Hf7ZrC4S2O2 (Pm)

This crystal was modelled from Zr4C2NO (R-3m; itself a constructed crystal) by replacing N by S, then replacing 87.5% of the Zr by Hf in an ordered pattern.

How was it computed?
Structure relaxed by r2SCAN in the program VASP. Relaxed separately: the machine-learned potential SevenNet-l3i5.

Computing times, on virtual CPUs of a shared Intel Xeon server
Method | k-points | One run
r2SCAN (VASP) | 9×5×3 | not given
r2SCAN (GPAW) | 9×5×3 | 10 min on 8 CPUs
OFR2 (VASP) | 9×5×3 | not given
SevenNet-l3i5 | n/a | 1 s on 1 CPU
One run is the wall time to compute the 16-atom cell from scratch, at fixed geometry with those k-points, plus any analysis of its bands, orbitals and charges, which differs between methods.

The formation energy's elemental references include diamond-cubic C and the S8 molecule. The density of states is a broadened average over interpolated bands, and can be 20% or more from the value at the Fermi level itself.

What does the calculation predict?
Formation energy (eV/atom): r2SCAN gives −1.717, SevenNet-l3i5 gives −1.541
Volume per atom (Å³): r2SCAN gives 13.57, SevenNet-l3i5 gives 13.79
Bulk modulus (GPa): SevenNet-l3i5 gives 187
Density of states within 0.4 eV of E_F (states/eV per atom): r2SCAN gives 0.25

It has no band gap in r2SCAN, and the states at the Fermi level are mainly Hf d.

What is known of its stability?
At 0 K, SevenNet-l3i5 finds no imaginary vibration in a supercell of 32 atoms. Its r2SCAN energy of mixing from Zr4C2SO and Hf4C2SO in the R-3m structure is −3 meV/atom.

Where are the atoms?
The crystal is monoclinic (Pm). Its primitive cell in fractional coordinates:
a, b, c = 3.32, 5.766, 11.504 Å; α, β, γ = 99.71°, 90°, 90°
C 0 0.7479 0.2322
C 0.5 0.2407 0.2334
C 0 0.2561 0.7701
C 0.5 0.7564 0.7691
S 0.5 0.9989 0.5005
S 0 0.5011 0.5003
O 0 0.9833 0.9983
O 0.5 0.517 0.9973
Hf 0 0.8889 0.6638
Hf 0.5 0.386 0.6633
Hf 0 0.1152 0.3377
Hf 0.5 0.6099 0.336
Hf 0.5 0.125 0.8742
Hf 0 0.6241 0.873
Hf 0.5 0.8764 0.1269
Zr 0 0.3731 0.1239